Relaxed surfaces of Pb5K3ThF17 (P1)

Miller indices refer to the conventional cell with roughly a = 6.5 Å, b = 11.5 Å, c = 6.5 Å, alpha = 90.0°, beta = 119.2°, gamma = 90.0°. A slab's termination, or an adsorbate's site, needn't be the most stable one. Unless it was free, the lattice is the bulk crystal's, which may come from another functional.

A (010) slab (17 F, 3 K, 5 Pb and 1 Th atoms), relaxed in r2SCAN with the first 9 atoms held:
26
Lattice="6.563 0 0 -3.2901 5.6733 0 0 0 25.3858" pbc="T T F"
F -0.742 2.393 11.605
Pb 3.379 1.905 11.689
F 1.635 3.772 11.685
F -0.723 5.143 11.674
K -3.213 5.67 11.858
F 4.396 0.434 13.576
Pb 0.079 3.884 13.584
F 1.673 1.585 13.702
F 3.997 3.461 13.667
K 3.337 1.884 8.095
F 1.697 3.81 8.147
F -0.743 2.337 8.159
F -0.795 5.176 8.158
K -3.226 5.668 8.382
Th 0.061 3.77 9.714
F 4.459 0.238 9.986
F 1.375 1.751 9.97
F 4.197 3.687 9.983
Pb 3.271 1.888 15.317
F 1.663 3.747 15.62
F -0.644 5.184 15.721
Pb -3.172 5.552 15.809
F 0.985 1.679 17.01
F 4.191 3.843 17.051
F 4.97 0.079 17.383
Pb 0.247 3.945 17.46
